Relaxed point defects in Sb2TeSe2 (R-3m)

Each is one defect in a periodic cell, named by the atoms that it adds and removes. Nearby atoms may have rearranged, and its site needn't be the most stable one. Unless it was free, the lattice is the bulk crystal's, which may come from another functional.

Sn in place of one Sb atom (Sb37Se38SnTe19, charge -1), relaxed in r2SCAN+rVV10:
95
Lattice="-4.1165 9.5066 -9.862 -14.4077 3.565 0 -4.1165 11.8832 9.862" pbc="T T T"
Te -4.115 9.502 -9.859
Sb -6.185 8.302 -7.816
Sb -16.481 11.871 -7.82
Sb -12.358 11.874 -7.815
Sb -8.244 11.885 -7.816
Se -4.121 7.117 -6.326
Se -14.416 10.69 -6.326
Se -10.296 10.697 -6.326
Se -6.183 10.694 -6.327
Se -16.477 14.249 -6.326
Se -12.37 14.247 -6.327
Se -8.241 14.272 -6.31
Se -10.285 5.947 -3.533
Se -6.171 5.945 -3.528
Se -16.46 9.512 -3.523
Se -12.347 9.513 -3.542
Se -8.23 9.512 -3.531
Se -4.112 9.512 -3.532
Se -14.401 13.085 -3.531
Se -10.299 13.088 -3.534
Se -6.168 13.083 -3.529
Se -16.459 16.649 -3.531
Se -12.357 16.643 -3.515
Se -8.226 16.654 -3.537
Sb -8.215 4.761 -2.05
Sb -10.28 8.337 -2.052
Sb -12.323 11.902 -2.056
Sb -4.104 4.8 -2.009
Sb -14.398 8.334 -2.042
Sb -6.153 8.334 -2.031
Sb -16.455 11.906 -2.025
Sb -8.196 11.88 -2.017
Sb -18.507 15.448 -2.031
Sb -14.426 15.441 -2.015
Sb -10.293 15.442 -2.043
Sb -6.174 15.457 -2.048
Sb -16.441 19.019 -2.043
Sb -12.351 19.006 -2.043
Sb -8.236 19.02 -2.049
Te -10.293 3.564 0.002
Te -6.18 3.565 -0.004
Te -2.058 3.566 -0.002
Te -12.348 7.13 0.001
Te -8.238 7.128 -0.002
Te -4.118 7.13 -0.012
Te -14.403 10.703 0.008
Te -10.288 10.693 -0.007
Te -6.174 10.692 -0.02
Te -16.466 14.262 -0.012
Te -12.343 14.255 0
Te -8.234 14.259 -0.007
Te -18.521 17.825 0.004
Te -14.399 17.827 0.009
Te -10.294 17.823 0.005
Te -20.582 21.39 0.005
Te -16.461 21.389 0.006
Te -12.346 21.396 0.008
Sb -14.419 5.93 2.044
Sb -10.306 5.927 2.046
Sb -12.348 9.489 2.042
Sb -10.287 13.053 2.042
Sb -12.375 16.615 2.045
Sb -8.244 16.617 2.043
Sb -18.532 20.202 2.042
Sb -14.419 20.191 2.047
Sb -6.19 5.957 2.075
Sb -16.463 9.52 2.075
Sb -8.222 9.482 2.065
Sn -4.123 9.502 2.121
Sb -14.434 13.033 2.076
Sb -6.161 13.06 2.067
Sb -16.503 16.622 2.074
Se -14.402 8.302 3.534
Se -10.302 8.309 3.535
Se -12.34 11.874 3.531
Se -8.223 11.864 3.548
Se -14.418 15.434 3.547
Se -10.296 15.431 3.53
Se -6.183 15.447 3.535
Se -16.465 19.015 3.535
Se -12.354 19.004 3.534
Se -6.271 8.259 3.576
Se -16.374 11.819 3.589
Se -18.53 15.56 3.585
Se -14.384 10.694 6.342
Se -10.285 10.694 6.327
Se -6.161 10.689 6.33
Se -8.222 14.247 6.336
Se -16.456 14.265 6.328
Se -12.342 14.264 6.328
Se -18.517 17.851 6.339
Sb -14.394 13.077 7.819
Sb -10.263 13.094 7.816
Sb -6.175 13.089 7.821
Sb -16.458 16.648 7.816

Sn in place of one Sb atom (Sb37Se38SnTe19, charge +1), relaxed in r2SCAN+rVV10:
95
Lattice="-4.1165 9.5066 -9.862 -14.4077 3.565 0 -4.1165 11.8832 9.862" pbc="T T T"
Te -4.119 9.51 -9.852
Sb -6.186 8.306 -7.801
Sb -16.476 11.872 -7.79
Sb -12.368 11.866 -7.798
Sb -8.246 11.862 -7.79
Se -4.119 7.132 -6.318
Se -14.413 10.693 -6.316
Se -10.295 10.678 -6.309
Se -6.175 10.686 -6.313
Se -12.343 14.25 -6.324
Se -8.243 14.233 -6.317
Se -16.466 14.258 -6.327
Se -4.123 9.508 -3.56
Se -12.31 16.658 -3.575
Se -10.279 5.952 -3.494
Se -6.156 5.959 -3.504
Se -16.459 9.523 -3.519
Se -12.346 9.514 -3.487
Se -8.219 9.511 -3.511
Se -14.423 13.071 -3.52
Se -10.288 13.074 -3.527
Se -6.17 13.066 -3.519
Se -16.468 16.624 -3.507
Se -8.217 16.634 -3.512
Sb -4.116 4.735 -2.063
Sb -6.165 8.331 -2.053
Sb -16.464 11.876 -2.077
Sb -8.258 11.907 -2.067
Sb -18.531 15.458 -2.063
Sb -14.383 15.468 -2.076
Sb -10.266 15.488 -2.051
Sb -8.234 4.759 -1.988
Sb -14.385 8.338 -1.997
Sb -10.282 8.313 -2
Sb -12.352 11.886 -1.999
Sb -6.158 15.468 -2.012
Sb -16.467 19.031 -1.994
Sb -8.201 19.026 -2.006
Sb -12.319 19.051 -2.042
Te -10.288 3.563 0.019
Te -6.17 3.56 0.017
Te -2.066 3.568 0.029
Te -12.349 7.136 0.019
Te -8.227 7.136 0.015
Te -4.116 7.135 0.024
Te -14.418 10.703 0.004
Te -10.299 10.709 0.021
Te -6.185 10.703 0.019
Te -16.452 14.265 0.009
Te -12.357 14.271 0.023
Te -8.247 14.26 0.022
Te -18.529 17.821 0.009
Te -14.412 17.828 0.015
Te -10.294 17.826 0.009
Te -20.587 21.39 0.007
Te -16.468 21.387 0.006
Te -12.349 21.382 0.013
Sn -4.137 9.488 1.883
Sb -10.303 5.941 2.047
Sb -6.189 5.9 2.042
Sb -16.497 9.485 2.049
Sb -14.412 13.094 2.049
Sb -16.46 16.644 2.038
Sb -14.428 5.938 2.062
Sb -12.387 9.517 2.059
Sb -8.271 9.511 2.06
Sb -10.326 13.079 2.056
Sb -6.216 13.056 2.051
Sb -12.357 16.634 2.07
Sb -8.25 16.629 2.052
Sb -18.54 20.17 2.06
Sb -14.407 20.19 2.053
Se -16.611 11.947 3.436
Se -18.55 15.288 3.422
Se -14.424 8.329 3.546
Se -10.292 8.324 3.539
Se -6.069 8.381 3.456
Se -8.269 11.894 3.542
Se -6.177 15.437 3.542
Se -14.405 15.453 3.548
Se -16.495 18.998 3.544
Se -12.385 11.885 3.555
Se -10.303 15.468 3.552
Se -12.352 19.015 3.552
Se -8.233 14.294 6.334
Se -14.423 10.706 6.361
Se -10.285 10.713 6.351
Se -6.177 10.734 6.358
Se -16.469 14.271 6.36
Se -12.35 14.261 6.358
Se -18.517 17.809 6.354
Sb -14.398 13.084 7.84
Sb -10.297 13.066 7.826
Sb -6.14 13.088 7.838
Sb -16.46 16.646 7.837
